Relaxed point defects in Se2Zr2N2Zn (R3m)

Each is one defect in a periodic cell, named by the atoms that it adds and removes. Nearby atoms may have rearranged, and its site needn't be the most stable one. Unless it was free, the lattice is the bulk crystal's, which may come from another functional.

Zn in place of one N atom (N13Se14Zn8Zr14, charge +3), relaxed in r2SCAN:
49
Lattice="-9.2668 -3.2101 0 -7.4134 6.4202 0 -1.8534 -1.07 -10.1788" pbc="T T T"
Se -14.918 2.105 -10.15
Se -7.346 2.08 -10.16
Se -9.268 -1.07 -10.122
Se -12.963 -0.965 -10.15
Zn -11.124 4.279 -9.678
Zr -9.27 -3.186 -8.29
Zr -14.83 -0.006 -8.321
Zr -11.103 -0.005 -8.288
Zr -7.43 -0.007 -8.294
Zr -3.715 0.213 -8.34
Zr -13.166 3.091 -8.343
Zr -9.073 3.111 -8.338
N -7.443 -2.156 -7.793
N -11.118 -2.11 -7.791
N -12.992 1.046 -7.802
N -9.244 1.054 -7.797
N -5.57 1.079 -7.805
N -7.397 4.284 -7.8
N -12.889 3.256 -6.156
N -3.706 -0.095 -6.143
N -11.118 -0.002 -6.056
N -7.425 -0.007 -6.056
N -9.353 3.256 -6.147
N -9.268 -3.204 -6.04
N -5.57 3.203 -6.044
Zr -11.12 -2.162 -5.728
Zr -7.399 -2.128 -5.727
Zr -12.968 1.064 -5.738
Zr -9.294 1.075 -5.725
Zr -5.575 1.054 -5.738
Zr -7.417 4.285 -5.738
Zr -11.126 4.278 -5.611
Se -5.572 -1.083 -3.522
Se -9.255 -1.029 -3.505
Se -14.779 2.142 -3.528
Se -11.131 2.124 -3.519
Se -7.388 2.13 -3.527
Se -3.702 2.153 -3.54
Se -9.263 5.336 -3.491
Zn -9.218 -3.182 -2.421
Zn -3.725 0.023 -2.41
Zn -9.253 3.167 -2.401
Zn -11.126 -0.047 -2.302
Zn -7.416 0.015 -2.28
Zn -12.943 3.22 -2.3
Zn -5.559 3.223 -2.326
Se -9.173 -3.131 -0.051
Se -3.823 0.05 -0.049
Se -9.281 3.092 -0.042

Zn in place of one N atom (N13Se14Zn8Zr14, charge +5), loosely relaxed in r2SCAN:
49
Lattice="-9.2668 -3.2101 0 -7.4134 6.4202 0 -1.8534 -1.07 -10.1788" pbc="T T T"
Se -7.331 2.067 -10.17
Se -11.097 -4.232 -10.093
Se -9.262 -1.071 -10.084
Se -5.601 -1.055 -10.076
Se -12.954 -0.951 -10.143
Se -14.955 2.099 -10.138
Se -11.133 2.107 -10.076
Zr -3.724 0.244 -8.381
Zr -13.209 3.07 -8.391
Zr -9.035 3.094 -8.385
Zr -9.277 -3.182 -8.26
Zr -14.824 -0.011 -8.303
Zr -11.09 -0.013 -8.268
Zr -7.443 -0.009 -8.269
N -7.457 -2.175 -7.773
N -11.136 -2.098 -7.778
N -12.993 1.058 -7.799
N -9.224 1.072 -7.78
N -5.559 1.08 -7.797
N -7.394 4.263 -7.795
N -3.696 -0.178 -6.158
N -12.817 3.307 -6.188
N -9.422 3.305 -6.166
N -9.29 -3.215 -6.01
N -11.111 0.006 -6.04
N -7.42 -0.01 -6.038
N -5.558 3.202 -6.033
Zr -11.131 -2.167 -5.724
Zr -7.396 -2.123 -5.716
Zr -5.562 1.038 -5.733
Zr -12.957 1.075 -5.746
Zr -9.3 1.094 -5.713
Zr -7.418 4.276 -5.74
Zr -11.138 4.268 -5.419
Se -5.604 -1.07 -3.453
Se -9.252 -1.02 -3.476
Se -14.757 2.145 -3.535
Se -11.137 2.103 -3.458
Se -7.388 2.146 -3.537
Se -3.708 2.135 -3.542
Se -9.243 5.342 -3.313
Zn -9.059 -3.106 -2.369
Zn -11.146 -0.099 -2.293
Zn -3.843 0.091 -2.345
Zn -9.242 3.014 -2.334
Zn -12.947 3.219 -2.285
Zn -5.559 3.23 -2.345
Zn -7.454 0.057 -2.229
Zn -9.26 5.352 -0.784

Zn in place of one N atom (N13Se14Zn8Zr14, charge -1), relaxed in r2SCAN:
49
Lattice="-9.2668 -3.2101 0 -7.4134 6.4202 0 -1.8534 -1.07 -10.1788" pbc="T T T"
Se -9.288 -1.057 -10.158
Zn -11.151 4.32 -9.419
Zr -14.849 -0.006 -8.353
Zr -9.319 -3.208 -8.306
Zr -7.373 -0.064 -8.316
Zr -11.09 0.08 -8.299
Zr -3.685 0.275 -8.313
Zr -13.179 3.037 -8.318
Zr -9.082 3.076 -8.33
N -5.585 1.125 -7.856
N -7.497 -2.201 -7.841
N -11.091 -2.018 -7.827
N -13.037 0.966 -7.842
N -9.157 0.98 -7.843
N -7.377 4.277 -7.84
Zr -11.132 4.245 -6.269
N -9.309 -3.217 -6.068
N -11.111 0.046 -6.058
N -7.383 -0.037 -6.075
N -3.694 0.051 -6.139
N -13.018 3.178 -6.106
N -9.255 3.193 -6.098
N -5.585 3.19 -6.055
Zr -7.407 -2.178 -5.779
Zr -11.112 -2.131 -5.77
Zr -5.566 1.046 -5.788
Zr -12.983 1.05 -5.772
Zr -9.252 1.06 -5.779
Zr -7.432 4.255 -5.781
Se -5.582 -1.067 -3.557
Se -3.682 2.164 -3.551
Se -9.243 -1.028 -3.538
Se -14.802 2.141 -3.544
Se -11.12 2.142 -3.542
Se -7.399 2.118 -3.523
Se -9.235 5.364 -3.523
Zn -3.714 -0.015 -2.459
Zn -9.256 -3.19 -2.415
Zn -11.104 0.036 -2.355
Zn -12.939 3.226 -2.366
Zn -9.269 3.206 -2.425
Zn -5.556 3.218 -2.363
Zn -7.367 -0.021 -2.3
Se -9.21 -3.149 -0.069
Se -3.792 0.04 -0.113
Se -9.279 3.165 -0.064
Se -11.096 0.106 -0.034
Se -5.526 3.143 -0.039
Se -13.076 3.189 -0.043

Zn in place of one N atom (N13Se14Zn8Zr14, charge +2, atomic moments summing to 0.7 μB), relaxed in r2SCAN:
49
Lattice="-9.2668 -3.2101 0 -7.4134 6.4202 0 -1.8534 -1.07 -10.1788" pbc="T T T"
Se -9.245 -1.082 -10.166
Se -1.869 -1.066 -10.17
Se -12.973 -1.032 -10.168
Se -14.856 2.134 -10.149
Zr -12.966 3.193 -8.498
Zr -9.278 -3.209 -8.382
Zr -14.85 -0.014 -8.391
Zr -11.094 0.015 -8.393
Zr -7.406 0.005 -8.407
Zr -3.716 0.019 -8.406
Zr -9.271 3.218 -8.398
N -11.112 -2.132 -7.893
N -5.577 1.029 -7.889
N -9.263 1.108 -7.887
N -7.41 4.291 -7.879
N -7.315 -2.187 -7.789
N -12.987 1.127 -7.79
N -11.209 4.244 -7.8
N -9.307 -3.2 -6.122
N -11.03 -0.02 -6.123
N -7.469 0.043 -6.131
N -3.683 0.054 -6.135
N -5.656 3.117 -6.131
N -9.225 3.243 -6.124
Zr -11.118 -2.122 -5.835
Zr -7.626 -2.006 -5.798
Zr -12.981 0.656 -5.804
Zr -5.587 1.031 -5.836
Zr -9.267 1.112 -5.83
Zr -7.403 4.278 -5.825
Zr -10.908 4.441 -5.806
Zn -12.953 3.092 -4.799
Se -5.577 -1.056 -3.522
Se -9.28 -1.011 -3.505
Se -14.86 2.13 -3.523
Se -11.088 2.149 -3.495
Se -7.411 2.142 -3.527
Se -3.71 2.102 -3.5
Se -9.209 5.384 -3.535
Zn -9.277 -3.102 -2.304
Zn -11.175 -0.045 -2.299
Zn -3.651 -0.047 -2.344
Zn -7.466 0.057 -2.297
Zn -5.555 3.139 -2.324
Zn -9.182 3.283 -2.344
Zn -12.976 3.219 -2.218
Se -3.713 0.005 -0.033
Se -9.262 3.209 -0.031
Se -5.571 3.223 -0.012

Zn in place of one N atom (N13Se14Zn8Zr14, charge +4, atomic moments summing to 0.5 μB), relaxed in r2SCAN:
49
Lattice="-9.2668 -3.2101 0 -7.4134 6.4202 0 -1.8534 -1.07 -10.1788" pbc="T T T"
Se -11.055 -4.218 -10.151
Se -9.261 -1.071 -10.085
Se -12.964 -0.998 -10.13
Se -5.634 -1.04 -10.128
Se -14.907 2.116 -10.123
Se -11.139 2.072 -10.129
Se -7.369 2.097 -10.138
Zr -13.132 3.114 -8.355
Zr -9.254 -3.187 -8.262
Zr -14.828 -0.011 -8.315
Zr -11.109 -0.028 -8.271
Zr -7.451 0.012 -8.268
Zr -3.72 0.159 -8.349
Zr -9.117 3.14 -8.343
N -7.435 -2.155 -7.776
N -11.129 -2.13 -7.78
N -12.988 1.064 -7.803
N -9.258 1.082 -7.783
N -5.554 1.062 -7.798
N -7.411 4.271 -7.794
N -12.859 3.277 -6.154
N -3.698 -0.131 -6.122
N -9.382 3.285 -6.126
N -9.273 -3.215 -6.012
N -11.123 -0.008 -6.047
N -7.432 0.002 -6.044
N -5.564 3.198 -6.047
Zr -11.127 -2.165 -5.726
Zr -7.395 -2.123 -5.718
Zr -5.566 1.046 -5.735
Zr -12.969 1.071 -5.747
Zr -9.302 1.091 -5.715
Zr -7.416 4.272 -5.739
Zr -11.14 4.273 -5.498
Se -5.595 -1.089 -3.482
Se -9.251 -1.008 -3.487
Se -14.756 2.131 -3.524
Se -11.139 2.114 -3.486
Se -7.368 2.131 -3.519
Se -3.707 2.156 -3.529
Se -9.252 5.342 -3.32
Zn -9.082 -3.114 -2.4
Zn -3.839 0.087 -2.365
Zn -9.239 3.028 -2.359
Zn -11.133 -0.065 -2.287
Zn -12.946 3.214 -2.272
Zn -5.557 3.231 -2.3
Zn -7.428 0.035 -2.234
Zn -9.258 5.359 -0.704

Zn in place of one N atom (N13Se14Zn8Zr14, charge -2, atomic moments summing to 0.6 μB), relaxed in r2SCAN:
49
Lattice="-9.2668 -3.2101 0 -7.4134 6.4202 0 -1.8534 -1.07 -10.1788" pbc="T T T"
Zn -11.131 4.24 -8.959
Zr -3.666 0.334 -8.35
Zr -13.329 3.016 -8.36
Zr -8.906 3.027 -8.361
Zr -9.309 -3.182 -8.328
Zr -14.857 -0.043 -8.345
Zr -11.117 0.036 -8.311
Zr -7.409 0.025 -8.32
N -13.029 0.963 -7.853
N -9.27 0.956 -7.87
N -5.568 1.027 -7.883
N -16.581 1.133 -7.857
N -7.519 -2.135 -7.849
N -11.043 -2.047 -7.84
N -3.695 0.029 -6.156
N -13.045 3.167 -6.162
N -9.285 3.229 -6.158
Zr -11.146 4.251 -6.213
N -9.309 -3.209 -6.061
N -11.095 0.038 -6.056
N -7.411 -0.031 -6.069
N -5.571 3.211 -6.048
Zr -7.431 -2.177 -5.796
Zr -11.123 -2.136 -5.777
Zr -12.982 1.023 -5.805
Zr -5.577 1.045 -5.829
Zr -9.24 1.071 -5.812
Zr -7.414 4.238 -5.805
Se -5.551 -1.026 -3.584
Se -14.816 2.167 -3.556
Se -11.106 2.171 -3.566
Se -9.24 -1.041 -3.53
Se -3.683 2.134 -3.546
Se -7.431 2.155 -3.527
Se -9.235 5.382 -3.51
Zn -11.107 0.044 -2.404
Zn -3.696 -0.023 -2.357
Zn -9.285 3.244 -2.36
Zn -5.551 3.232 -2.419
Zn -12.936 3.262 -2.418
Zn -9.249 -3.186 -2.349
Zn -7.363 -0.004 -2.339
Se -11.11 0.118 -0.083
Se -13.119 3.142 -0.103
Se -5.453 3.118 -0.097
Se -9.251 -3.2 -0.01
Se -7.42 0.02 -0.023
Se -3.728 -0.016 -0.019
Se -9.274 3.191 -0.009

Zn in place of one Se atom (N14Se13Zn8Zr14, charge +2), loosely relaxed in r2SCAN:
49
Lattice="-9.2668 -3.2101 0 -7.4134 6.4202 0 -1.8534 -1.07 -10.1788" pbc="T T T"
Se -5.539 -1.081 -10.177
Se -14.871 2.1 -10.172
Zr -14.877 -0.001 -8.367
Zr -11.135 -0.024 -8.393
Zr -12.957 3.176 -8.399
Zr -9.171 -3.238 -8.277
Zr -7.394 -0.021 -8.346
Zr -3.802 -0.032 -8.285
Zr -9.274 3.097 -8.31
N -11.121 -2.276 -7.972
N -12.988 1.023 -7.884
N -11.053 4.282 -7.884
N -7.495 4.283 -7.876
N -7.375 -2.154 -7.839
N -9.279 0.989 -7.847
N -5.583 1.075 -7.84
N -11.151 -0.088 -6.151
N -9.238 -3.226 -6.111
N -7.402 -0.026 -6.096
N -3.73 -0.015 -6.102
N -9.276 3.128 -6.096
N -12.937 3.171 -6.133
N -5.602 3.218 -6.124
Zr -11.121 -2.199 -5.819
Zr -7.378 -2.166 -5.762
Zr -12.983 1.025 -5.815
Zr -9.281 0.99 -5.757
Zr -5.585 1.067 -5.757
Zr -11.112 4.236 -5.791
Zr -7.443 4.25 -5.77
Se -9.263 -1.101 -3.601
Se -11.118 2.144 -3.555
Se -3.733 2.105 -3.562
Se -5.524 -1.114 -3.544
Se -14.854 2.141 -3.504
Se -7.402 2.148 -3.547
Se -9.22 5.347 -3.531
Zn -11.137 -0.01 -2.47
Zn -7.384 -0.009 -2.457
Zn -3.685 -0.031 -2.345
Zn -12.988 3.172 -2.34
Zn -9.272 3.189 -2.347
Zn -5.545 3.206 -2.344
Zn -16.663 3.097 -2.103
Zn -9.269 -1.716 -0.353
Se -11.118 -0.061 -0.096
Se -7.437 -0.064 -0.08
Se -9.226 3.244 -0.003
Se -5.611 3.227 0.001

Zn in place of one Se atom (N14Se13Zn8Zr14, charge -2), loosely relaxed in r2SCAN:
49
Lattice="-9.2668 -3.2101 0 -7.4134 6.4202 0 -1.8534 -1.07 -10.1788" pbc="T T T"
Se -11.105 2.128 -10.107
Zr -9.225 -3.175 -8.397
Zr -14.815 0.038 -8.378
Zr -11.121 0.013 -8.364
Zr -7.417 0.044 -8.391
Zr -3.697 0.033 -8.413
Zr -9.25 3.246 -8.378
Zr -12.934 3.268 -8.361
N -11.098 -2.138 -7.886
N -7.377 -2.087 -7.871
N -12.976 1.095 -7.852
N -9.278 1.074 -7.86
N -5.581 1.118 -7.891
N -11.067 4.332 -7.858
N -7.383 4.31 -7.863
N -9.192 -3.154 -6.165
N -3.756 0.074 -6.193
N -14.81 0.013 -6.086
N -11.139 0.002 -6.097
N -7.426 0.053 -6.114
N -12.939 3.249 -6.119
N -9.245 3.198 -6.134
Zr -11.108 -2.181 -5.821
Zr -7.384 -2.106 -5.8
Zr -12.957 1.11 -5.782
Zr -9.279 1.078 -5.79
Zr -5.561 1.102 -5.836
Zr -11.06 4.348 -5.79
Zr -7.425 4.345 -5.79
Zn -9.251 5.41 -3.879
Se -5.745 -1.04 -3.583
Se -14.673 1.983 -3.566
Se -9.282 -1.225 -3.521
Se -11.086 2.097 -3.538
Se -3.618 1.776 -3.422
Se -7.636 2.323 -3.421
Zn -11.145 -0.073 -2.404
Zn -7.579 0.089 -2.382
Zn -16.797 2.752 -2.357
Zn -5.514 3.012 -2.409
Zn -12.956 3.212 -2.396
Zn -3.615 -0.61 -2.296
Zn -9.418 3.79 -2.185
Se -9.204 -3.158 -0.016
Se -7.409 0.041 -0.029
Se -3.718 0.043 -0.001
Se -11.106 0.056 -0.03
Se -5.559 3.25 -0.042
Se -12.935 3.254 -0.037

Zn in place of one Se atom (N14Se13Zn8Zr14, charge -1, atomic moments summing to 0.6 μB), loosely relaxed in r2SCAN:
49
Lattice="-9.2668 -3.2101 0 -7.4134 6.4202 0 -1.8534 -1.07 -10.1788" pbc="T T T"
Se -5.567 -1.028 -10.149
Se -11.104 2.132 -10.131
Zr -9.221 -3.183 -8.41
Zr -14.816 0.02 -8.392
Zr -11.12 0.002 -8.376
Zr -7.414 0.039 -8.39
Zr -3.695 0.024 -8.405
Zr -12.939 3.249 -8.377
Zr -9.252 3.226 -8.395
N -11.094 -2.147 -7.89
N -7.377 -2.097 -7.879
N -12.976 1.079 -7.863
N -9.27 1.067 -7.866
N -5.566 1.102 -7.883
N -11.08 4.313 -7.873
N -7.394 4.3 -7.885
N -9.186 -3.162 -6.175
N -3.732 0.045 -6.168
N -14.813 0.004 -6.094
N -11.134 0.002 -6.101
N -7.416 0.042 -6.103
N -12.948 3.231 -6.122
N -9.254 3.19 -6.146
Zr -11.092 -2.177 -5.829
Zr -7.38 -2.11 -5.822
Zr -12.964 1.092 -5.813
Zr -9.278 1.077 -5.806
Zr -5.551 1.088 -5.832
Zr -11.069 4.318 -5.824
Zr -7.422 4.326 -5.824
Zn -9.226 5.385 -3.853
Se -9.273 -1.166 -3.513
Se -5.656 -1.006 -3.534
Se -14.758 1.997 -3.533
Se -11.136 2.122 -3.525
Se -3.611 1.82 -3.425
Se -7.635 2.339 -3.429
Zn -11.151 -0.039 -2.369
Zn -7.521 0.105 -2.357
Zn -16.729 2.993 -2.369
Zn -5.515 3.011 -2.385
Zn -13.026 3.232 -2.383
Zn -3.545 -0.522 -2.238
Zn -9.551 3.647 -2.223
Se -9.245 -3.185 -0.028
Se -11.106 0.035 -0.016
Se -7.405 0.032 -0.017
Se -12.938 3.241 -0.031
Se -5.553 3.235 -0.031

Zn in place of one Zr atom (N14Se14Zn8Zr13, charge -2), loosely relaxed in r2SCAN:
49
Lattice="-9.2668 -3.2101 0 -7.4134 6.4202 0 -1.8534 -1.07 -10.1788" pbc="T T T"
Se -11.085 -4.256 -10.159
Se -14.824 2.142 -10.168
Se -7.42 2.155 -10.151
Se -12.984 -1.098 -10.139
Se -9.282 -1.064 -10.149
Zr -11.13 -0.014 -8.351
Zr -7.429 0.012 -8.352
Zr -12.947 3.228 -8.364
Zr -9.3 3.23 -8.357
Zr -9.251 -3.204 -8.349
Zr -14.825 0.002 -8.347
Zr -3.712 -0.037 -8.347
N -11.124 4.274 -7.997
N -7.411 -2.114 -7.853
N -12.966 1.06 -7.854
N -9.3 1.068 -7.852
N -7.405 4.289 -7.85
N -11.109 -2.164 -7.845
N -5.579 1.063 -7.849
N -9.244 -3.214 -6.086
N -11.14 -0.025 -6.087
N -7.436 0.024 -6.09
N -3.714 0.028 -6.088
N -13.016 3.191 -6.099
N -9.24 3.196 -6.091
N -5.559 3.207 -6.09
Zn -11.123 4.273 -6
Zr -11.144 -2.178 -5.79
Zr -7.382 -2.145 -5.794
Zr -5.539 1.045 -5.793
Zr -12.974 1.101 -5.792
Zr -9.292 1.099 -5.795
Zr -7.448 4.261 -5.796
Se -9.256 -1.067 -3.496
Se -5.584 -1.052 -3.475
Se -14.816 2.137 -3.484
Se -11.107 2.103 -3.479
Se -7.398 2.15 -3.486
Se -3.692 2.153 -3.488
Se -9.222 5.379 -3.472
Zn -3.698 -0.014 -2.351
Zn -9.259 -3.213 -2.3
Zn -11.1 0.015 -2.287
Zn -7.4 0.001 -2.299
Zn -12.939 3.218 -2.341
Zn -9.278 3.233 -2.347
Zn -5.545 3.215 -2.304
Se -3.743 0.018 -0.012
Se -9.263 3.182 -0.009

Zr in place of one N atom (N13Se14Zn7Zr15, charge +1), loosely relaxed in r2SCAN:
49
Lattice="-9.2668 -3.2101 0 -7.4134 6.4202 0 -1.8534 -1.07 -10.1788" pbc="T T T"
Se -9.285 -1.072 -10.14
Zr -11.15 4.294 -9.647
Zr -9.296 -3.188 -8.276
Zr -14.824 -0.01 -8.336
Zr -11.087 0.006 -8.288
Zr -7.428 -0.038 -8.287
Zr -3.717 0.378 -8.314
Zr -13.313 2.994 -8.324
Zr -8.937 3.037 -8.324
N -11.071 -2.059 -7.786
N -7.513 -2.141 -7.791
N -12.991 0.964 -7.816
N -9.222 1.002 -7.797
N -16.593 1.109 -7.802
N -5.637 1.116 -7.815
Zr -11.134 4.272 -6.307
N -3.701 0.006 -6.151
N -12.996 3.19 -6.174
N -9.259 3.218 -6.149
N -9.296 -3.214 -6.012
N -11.107 0.019 -6.037
N -7.41 -0.02 -6.042
N -5.563 3.198 -6.036
Zr -11.12 -2.135 -5.719
Zr -7.417 -2.142 -5.723
Zr -12.971 1.052 -5.745
Zr -9.273 1.071 -5.725
Zr -5.58 1.06 -5.74
Zr -7.404 4.282 -5.737
Se -5.6 -1.078 -3.573
Se -11.135 2.134 -3.576
Se -3.695 2.154 -3.561
Se -9.259 -1.014 -3.515
Se -14.769 2.145 -3.546
Se -7.38 2.122 -3.537
Se -9.227 5.344 -3.43
Zn -3.751 -0.009 -2.494
Zn -9.201 -3.169 -2.437
Zn -11.136 0.036 -2.358
Zn -9.277 3.136 -2.443
Zn -12.905 3.245 -2.36
Zn -5.557 3.228 -2.361
Zn -7.369 -0.019 -2.29
Se -9.056 -3.077 -0.083
Se -3.968 0.123 -0.139
Se -9.245 2.945 -0.087
Se -11.12 0.098 -0.038
Se -5.481 3.147 -0.039
Se -13.087 3.164 -0.046

Zr in place of one N atom (N13Se14Zn7Zr15, charge +3, atomic moments summing to 1.3 μB), loosely relaxed in r2SCAN:
49
Lattice="-9.2668 -3.2101 0 -7.4134 6.4202 0 -1.8534 -1.07 -10.1788" pbc="T T T"
Se -5.667 -0.997 -10.154
Se -11.004 -4.208 -10.135
Se -9.274 -1.073 -10.106
Se -12.974 -1.04 -10.131
Se -11.115 2.001 -10.125
Se -14.853 2.138 -10.127
Se -7.401 2.123 -10.136
Zr -9.231 -3.184 -8.256
Zr -14.832 -0.001 -8.331
Zr -11.126 -0.048 -8.265
Zr -7.457 0.026 -8.277
Zr -3.714 0.097 -8.306
Zr -13.059 3.152 -8.307
Zr -9.168 3.173 -8.299
N -11.118 -2.161 -7.789
N -7.398 -2.133 -7.801
N -12.983 1.057 -7.816
N -9.282 1.065 -7.798
N -5.568 1.07 -7.823
N -7.415 4.292 -7.803
N -3.727 -0.08 -6.129
N -11.133 -0.023 -6.057
N -7.435 0.013 -6.063
N -12.9 3.241 -6.139
N -9.34 3.242 -6.132
N -5.572 3.205 -6.066
N -9.233 -3.192 -6.045
Zr -12.978 1.062 -5.761
Zr -5.576 1.061 -5.767
Zr -11.121 -2.165 -5.725
Zr -7.387 -2.12 -5.743
Zr -9.303 1.075 -5.74
Zr -7.409 4.278 -5.742
Zr -11.126 4.278 -5.627
Se -9.275 5.352 -3.671
Se -5.616 -1.115 -3.525
Se -9.265 -0.989 -3.507
Se -14.748 2.123 -3.538
Se -11.162 2.106 -3.532
Se -7.342 2.116 -3.535
Se -3.71 2.193 -3.545
Zn -9.092 -3.117 -2.491
Zn -3.867 0.095 -2.487
Zn -9.25 3.011 -2.473
Zn -11.139 -0.04 -2.278
Zn -7.415 0.014 -2.257
Zn -12.936 3.212 -2.268
Zn -5.567 3.238 -2.287
Zr -9.254 5.34 -0.936

Zr in place of one N atom (N13Se14Zn7Zr15, charge +5), loosely relaxed in r2SCAN:
49
Lattice="-9.2668 -3.2101 0 -7.4134 6.4202 0 -1.8534 -1.07 -10.1788" pbc="T T T"
Se -12.965 -1.053 -10.125
Se -9.279 -1.068 -10.116
Se -14.862 2.141 -10.129
Se -7.409 2.125 -10.131
Zr -14.825 -0.012 -8.354
Zr -9.218 -3.181 -8.263
Zr -11.122 -0.059 -8.28
Zr -7.481 0.037 -8.272
Zr -3.717 0.128 -8.309
Zr -13.099 3.129 -8.321
Zr -9.146 3.166 -8.304
N -11.116 -2.173 -7.806
N -7.397 -2.124 -7.8
N -5.559 1.039 -7.827
N -12.973 1.071 -7.836
N -9.306 1.104 -7.804
N -7.413 4.291 -7.822
N -12.873 3.258 -6.163
N -3.698 -0.118 -6.11
N -11.133 -0.032 -6.076
N -7.454 0.026 -6.07
N -5.559 3.192 -6.1
N -9.344 3.286 -6.112
N -9.245 -3.198 -6.026
Zr -5.569 1.05 -5.763
Zr -12.97 1.058 -5.774
Zr -7.386 4.276 -5.769
Zr -11.121 -2.159 -5.75
Zr -7.392 -2.106 -5.737
Zr -9.313 1.088 -5.732
Zr -11.15 4.258 -5.567
Se -14.752 2.105 -3.564
Se -7.31 2.128 -3.564
Se -3.688 2.202 -3.57
Se -5.613 -1.133 -3.536
Se -9.283 -0.975 -3.519
Se -11.173 2.116 -3.543
Se -9.254 5.346 -3.315
Zn -9.002 -3.055 -2.499
Zn -3.94 0.151 -2.494
Zn -9.232 2.904 -2.486
Zn -11.141 -0.041 -2.275
Zn -7.428 0.025 -2.28
Zn -12.96 3.192 -2.272
Zn -5.545 3.235 -2.29
Zr -9.283 5.339 -0.698
Se -9.09 -3.106 -0.051
Se -3.91 0.11 -0.055
Se -9.254 2.99 -0.055

Zr in place of one N atom (N13Se14Zn7Zr15, charge +7), loosely relaxed in r2SCAN:
49
Lattice="-9.2668 -3.2101 0 -7.4134 6.4202 0 -1.8534 -1.07 -10.1788" pbc="T T T"
Se -9.174 -1.16 -10.095
Se -12.951 -1.027 -10.066
Se -7.357 2.149 -10.105
Se -9.254 5.308 -10.104
Zr -12.627 2.997 -9.492
Zr -3.764 -0.054 -8.375
Zr -14.81 -0.016 -8.357
Zr -11.075 -0.046 -8.366
Zr -9.189 3.246 -8.356
Zr -9.26 -3.202 -8.309
Zr -7.453 -0.019 -8.299
N -11.159 -2.181 -7.882
N -5.611 0.939 -7.851
N -9.338 1.163 -7.875
N -16.557 1.104 -7.834
N -11.423 4.076 -7.793
N -12.966 1.512 -7.67
N -7.247 -2.175 -7.494
Zr -13.013 3.381 -6.754
N -5.481 3.026 -6.162
N -9.403 -3.177 -6.057
N -11.122 -0.079 -6.141
N -3.71 -0.055 -6.11
N -7.627 0.099 -6.054
N -9.157 3.36 -6.119
Zr -11.201 -2.154 -5.838
Zr -5.639 0.951 -5.792
Zr -9.371 1.197 -5.819
Zr -7.279 4.287 -5.789
Zr -12.983 0.628 -5.579
Zr -7.966 -1.853 -5.391
Zr -10.624 4.536 -5.327
Se -14.7 2.23 -3.954
Se -5.596 -1.177 -3.788
Se -11.249 2.194 -3.846
Se -7.301 2.135 -3.598
Se -3.752 2.122 -3.445
Se -9.117 5.411 -3.385
Se -9.359 -0.907 -3.286
Zn -9.277 3.1 -2.632
Zn -3.747 -0.073 -2.431
Zn -13.025 3.193 -2.411
Zn -7.388 0.109 -2.25
Zn -9.156 -3.049 -2.217
Zn -11.322 -0.003 -2.173
Zn -5.626 3.14 -2.224
Se -8.85 2.891 -0.335
Se -3.769 0.071 -0.126
Se -13.066 3.16 -0.108

Zr in place of one N atom (N13Se14Zn7Zr15, charge -1), loosely relaxed in r2SCAN:
49
Lattice="-9.2668 -3.2101 0 -7.4134 6.4202 0 -1.8534 -1.07 -10.1788" pbc="T T T"
Se -9.206 -1.113 -10.154
Se -1.868 -1.052 -10.155
Se -12.963 -1 -10.146
Zr -12.97 3.186 -8.846
Zr -14.834 0.005 -8.363
Zr -11.042 -0.005 -8.356
Zr -3.774 -0.027 -8.368
Zr -9.273 3.247 -8.37
Zr -9.233 -3.145 -8.331
Zr -7.46 -0.079 -8.321
N -11.205 -2.165 -7.968
N -5.596 1.023 -7.934
N -16.637 1.098 -7.93
N -9.264 1.174 -7.944
N -12.971 1.319 -7.67
N -11.313 4.129 -7.682
N -7.048 -2.376 -7.566
N -3.716 0.088 -6.161
N -5.68 3.086 -6.177
N -9.426 -3.261 -6.122
N -11.02 -0.041 -6.148
N -7.475 0.172 -6.13
N -9.099 3.207 -6.149
Zr -11.15 -2.126 -5.932
Zr -5.584 1.02 -5.869
Zr -9.296 1.113 -5.888
Zr -13.005 3.227 -5.909
Zr -7.355 4.286 -5.863
Zr -7.948 -1.854 -5.697
Zr -12.99 0.511 -5.713
Zr -10.644 4.541 -5.669
Se -5.557 -1.144 -3.752
Se -14.792 2.174 -3.722
Se -11.172 2.155 -3.731
Se -7.354 2.113 -3.497
Se -3.713 2.082 -3.404
Se -9.144 5.35 -3.389
Se -9.294 -0.97 -3.339
Zn -3.714 -0.141 -2.421
Zn -9.261 3.131 -2.437
Zn -12.968 3.207 -2.433
Zn -9.138 -3.142 -2.296
Zn -7.316 0.004 -2.314
Zn -11.217 0.091 -2.289
Zn -5.571 3.266 -2.335
Se -3.758 0.107 -0.12
Se -9.15 3.105 -0.125
Se -13.094 3.173 -0.136
Se -5.565 3.212 -0.011

Zr in place of one N atom (N13Se14Zn7Zr15, charge -3, atomic moments summing to 1.5 μB), loosely relaxed in r2SCAN:
49
Lattice="-9.2668 -3.2101 0 -7.4134 6.4202 0 -1.8534 -1.07 -10.1788" pbc="T T T"
Se -5.575 -1.117 -10.148
Se -14.745 2.174 -10.052
Se -11.161 2.191 -10.124
Zr -9.268 -3.229 -8.387
Zr -14.838 -0.032 -8.388
Zr -11.093 0.021 -8.404
Zr -7.44 0.02 -8.393
Zr -3.732 0.026 -8.402
Zr -9.253 3.234 -8.389
Zr -12.962 3.217 -8.077
N -11.113 -2.133 -7.947
N -7.475 -2.092 -7.871
N -12.978 0.96 -7.885
N -5.596 1.011 -7.931
N -9.293 1.113 -7.928
N -11.049 4.333 -7.877
N -7.377 4.273 -7.929
N -9.386 -3.266 -6.161
N -11.013 -0.072 -6.156
N -3.698 0.155 -6.167
N -5.654 3.054 -6.158
N -7.522 0.122 -6.147
N -9.122 3.229 -6.147
Zr -11.127 -2.136 -5.884
Zr -12.974 0.659 -5.866
Zr -7.733 -1.963 -5.839
Zr -5.624 0.989 -5.831
Zr -9.32 1.159 -5.828
Zr -7.327 4.279 -5.833
Zr -10.787 4.499 -5.843
Zr -12.915 3.172 -4.79
Se -5.59 -0.846 -3.581
Se -15.012 2.022 -3.561
Se -9.266 -1.109 -3.508
Se -10.87 2.037 -3.488
Se -3.68 2.132 -3.5
Se -7.416 2.162 -3.487
Se -9.321 5.368 -3.469
Zn -9.281 -3.214 -2.335
Zn -11.128 -0.031 -2.33
Zn -7.463 0.024 -2.348
Zn -3.744 -0.016 -2.274
Zn -5.531 3.169 -2.345
Zn -9.208 3.253 -2.246
Zn -12.955 3.195 -2.135
Se -9.275 -3.204 -0.031
Se -11.122 0.003 -0.032
Se -7.413 -0.002 -0.037
Se -5.568 3.221 -0.038
